Relaxed point defects in NaRbCu2Te2 (P-3m1)

Each is one defect in a periodic cell, named by the atoms that it adds and removes. Nearby atoms may have rearranged, and its site needn't be the most stable one. Unless it was free, the lattice is the bulk crystal's, which may come from another functional.

One interstitial H atom (Cu18HNa9Rb9Te18, atomic moments summing to 0.7 μB), loosely relaxed in r2SCAN:
55
Lattice="6.6451 -3.8366 -9.6112 0 7.6731 -9.6112 6.6451 3.8366 9.6112" pbc="T T T"
Rb 6.64 3.797 -14.47
Te 6.646 6.396 -11.969
Te 6.647 -1.275 -11.698
Te 4.432 2.563 -11.714
Te 8.862 2.562 -11.729
Cu 4.43 5.124 -11.725
Cu 8.85 5.122 -11.732
Te 2.224 6.397 -11.724
Te 11.072 6.393 -11.726
Cu 6.64 1.29 -11.626
Na 8.862 0.013 -9.618
Na 2.231 3.854 -9.614
Na 6.643 3.923 -9.624
Na 11.055 3.85 -9.619
Na 4.503 7.634 -9.624
Na 8.785 7.634 -9.623
H 6.654 6.392 -9.309
Cu 6.65 6.391 -7.789
Cu 6.646 -1.276 -7.615
Cu 4.427 2.56 -7.595
Cu 8.86 2.562 -7.591
Cu 2.213 6.395 -7.593
Cu 11.074 6.396 -7.591
Te 6.637 1.288 -7.53
Te 4.396 5.106 -7.421
Te 8.883 5.106 -7.408
Rb 4.388 0.026 -4.861
Rb 8.893 0.027 -4.859
Rb 2.192 3.825 -4.791
Rb 6.643 3.837 -4.796
Rb 11.096 3.827 -4.785
Rb 4.43 7.675 -4.798
Rb 8.861 7.679 -4.794
Cu 6.64 1.28 -2.117
Te 4.433 2.553 -2.115
Te 8.861 2.553 -2.098
Te 6.647 6.398 -2.101
Cu 2.213 1.283 -2.017
Cu 11.067 1.281 -2.013
Cu 4.426 5.119 -2.024
Cu 8.853 5.121 -2.018
Cu 6.641 8.959 -2.024
Na 13.284 0 -0.007
Na 6.639 3.815 -0.002
Na 11.066 3.848 -0.004
Cu 4.432 2.561 2.018
Cu 8.859 2.562 2.017
Cu 6.642 6.397 2
Te 2.212 1.283 2.084
Te 11.064 1.284 2.081
Te 4.425 5.125 2.095
Te 8.848 5.126 2.084
Te 6.636 8.953 2.093
Te 6.64 1.312 2.188
Rb 6.645 3.868 4.818
